Relaxed structures from a DFT study of the Al vacancy on Al-terminated CsCl-type RuAl(111)

They can include metastable forms and reference structures, such as a clean host or a free molecule. Learned potentials proposed many of the starting structures, and made any amorphous part.

A slab (Al53Ru45), relaxed in r2SCAN with the first 45 atoms held:
98
Lattice="12.6559 0 0 6.328 10.9604 0 0 0 24" pbc="T T F"
Al 0 0 6.5
Al 4.219 0 6.5
Al 8.437 0 6.5
Al 2.109 3.654 6.5
Al 6.328 3.654 6.5
Al 10.547 3.654 6.5
Al 4.219 7.307 6.5
Al 8.437 7.307 6.5
Al 12.656 7.307 6.5
Ru 2.109 1.218 7.361
Ru 6.328 1.218 7.361
Ru 10.547 1.218 7.361
Ru 4.219 4.871 7.361
Ru 8.437 4.871 7.361
Ru 12.656 4.871 7.361
Ru 6.328 8.525 7.361
Ru 10.547 8.525 7.361
Ru 14.765 8.525 7.361
Al 4.219 2.436 8.222
Al 8.437 2.436 8.222
Al 12.656 2.436 8.222
Al 6.328 6.089 8.222
Al 10.547 6.089 8.222
Al 14.765 6.089 8.222
Al 8.437 9.742 8.222
Al 12.656 9.742 8.222
Al 16.875 9.742 8.222
Ru 0 0 9.083
Ru 4.219 0 9.083
Ru 8.437 0 9.083
Ru 2.109 3.654 9.083
Ru 6.328 3.654 9.083
Ru 10.547 3.654 9.083
Ru 4.219 7.307 9.083
Ru 8.437 7.307 9.083
Ru 12.656 7.307 9.083
Al 2.109 1.218 9.944
Al 6.328 1.218 9.944
Al 10.547 1.218 9.944
Al 4.219 4.871 9.944
Al 8.437 4.871 9.944
Al 12.656 4.871 9.944
Al 6.328 8.525 9.944
Al 10.547 8.525 9.944
Al 14.765 8.525 9.944
Ru 4.214 2.433 10.785
Ru 8.437 2.435 10.797
Ru 12.66 2.433 10.785
Ru 6.327 6.09 10.797
Ru 10.547 6.089 10.797
Ru 14.765 6.093 10.796
Ru 8.437 9.748 10.785
Ru 12.659 9.741 10.796
Ru 16.871 9.741 10.796
Al 0.01 0.006 11.645
Al 4.208 0.006 11.645
Al 2.109 3.642 11.646
Al 6.326 3.652 11.669
Al 10.548 3.652 11.669
Al 8.437 7.309 11.669
Al 12.658 7.308 11.669
Al 16.873 7.308 11.669
Al 14.765 10.958 11.669
Ru 6.33 1.211 12.493
Ru 10.544 1.211 12.493
Ru 4.214 4.877 12.493
Ru 8.437 4.871 12.503
Ru 12.661 4.877 12.493
Ru 6.321 8.526 12.493
Ru 10.553 8.526 12.493
Ru 14.765 8.525 12.511
Ru 2.109 1.218 12.645
Al 4.241 2.448 13.325
Al 8.437 2.439 13.344
Al 12.634 2.449 13.324
Al 6.331 6.087 13.344
Al 10.543 6.087 13.344
Al 8.437 9.717 13.324
Al 14.765 6.079 13.36
Al 12.647 9.748 13.36
Al 16.883 9.748 13.36
Ru 0.013 0.007 14.215
Ru 4.206 0.007 14.215
Ru 2.109 3.639 14.215
Ru 8.437 0.023 14.294
Ru 6.318 3.648 14.297
Ru 10.556 3.648 14.297
Ru 4.239 7.295 14.294
Ru 8.437 7.318 14.297
Ru 12.635 7.295 14.293
Al 6.276 1.201 14.944
Al 10.599 1.201 14.944
Al 4.178 4.834 14.944
Al 12.697 4.835 14.944
Al 8.437 4.871 14.942
Al 14.765 8.525 14.944
Al 6.339 8.578 14.944
Al 10.535 8.578 14.944

A slab (Al53Ru45), relaxed in r2SCAN with the first 45 atoms held:
98
Lattice="12.6559 0 0 6.328 10.9604 0 0 0 24" pbc="T T F"
Al 0 0 6.5
Al 4.219 0 6.5
Al 8.437 0 6.5
Al 2.109 3.654 6.5
Al 6.328 3.654 6.5
Al 10.547 3.654 6.5
Al 4.219 7.307 6.5
Al 8.437 7.307 6.5
Al 12.656 7.307 6.5
Ru 2.109 1.218 7.361
Ru 6.328 1.218 7.361
Ru 10.547 1.218 7.361
Ru 4.219 4.871 7.361
Ru 8.437 4.871 7.361
Ru 12.656 4.871 7.361
Ru 6.328 8.525 7.361
Ru 10.547 8.525 7.361
Ru 14.765 8.525 7.361
Al 4.219 2.436 8.222
Al 8.437 2.436 8.222
Al 12.656 2.436 8.222
Al 6.328 6.089 8.222
Al 10.547 6.089 8.222
Al 14.765 6.089 8.222
Al 8.437 9.742 8.222
Al 12.656 9.742 8.222
Al 16.875 9.742 8.222
Ru 0 0 9.083
Ru 4.219 0 9.083
Ru 8.437 0 9.083
Ru 2.109 3.654 9.083
Ru 6.328 3.654 9.083
Ru 10.547 3.654 9.083
Ru 4.219 7.307 9.083
Ru 8.437 7.307 9.083
Ru 12.656 7.307 9.083
Al 2.109 1.218 9.944
Al 6.328 1.218 9.944
Al 10.547 1.218 9.944
Al 4.219 4.871 9.944
Al 8.437 4.871 9.944
Al 12.656 4.871 9.944
Al 6.328 8.525 9.944
Al 10.547 8.525 9.944
Al 14.765 8.525 9.944
Ru 4.202 2.441 10.824
Ru 8.437 2.436 10.782
Ru 12.673 2.441 10.824
Ru 6.317 6.096 10.786
Ru 10.558 6.096 10.785
Ru 14.765 6.078 10.806
Ru 12.649 9.738 10.787
Ru 16.882 9.738 10.787
Ru 8.437 9.748 10.883
Al 6.311 3.656 11.645
Al 10.563 3.656 11.645
Al 8.438 7.296 11.632
Al 12.689 7.292 11.65
Al 16.841 7.292 11.649
Al 4.218 0.015 11.657
Al 8.437 0.002 11.663
Al 12.656 0.014 11.658
Al 14.766 3.666 11.659
Ru 6.344 1.224 12.486
Ru 10.53 1.225 12.487
Ru 8.437 4.84 12.481
Ru 6.308 8.52 12.486
Ru 10.568 8.522 12.486
Ru 14.765 8.541 12.491
Ru 2.108 1.233 12.587
Ru 4.188 4.869 12.589
Ru 12.689 4.867 12.587
Al 8.437 2.409 13.342
Al 6.344 6.088 13.302
Al 10.534 6.087 13.299
Al 12.685 9.772 13.318
Al 16.845 9.771 13.316
Al 4.233 2.429 13.375
Al 12.638 2.429 13.377
Al 14.766 6.148 13.374
Ru 8.438 9.653 13.559
Ru 4.305 0.015 14.225
Ru 12.568 0.011 14.226
Ru 6.337 3.653 14.238
Ru 10.533 3.658 14.241
Ru 8.442 7.191 14.182
Ru 4.271 7.39 14.252
Ru 12.604 7.389 14.253
Ru 14.767 10.933 14.312
Al 2.108 0.761 15.038
Al 6.345 1.275 14.955
Al 10.532 1.278 14.955
Al 8.429 4.804 14.975
Al 4.522 5.109 15.035
Al 12.359 5.105 15.031
Al 14.765 8.423 14.958
Al 6.468 8.558 14.977
Al 10.411 8.566 14.977
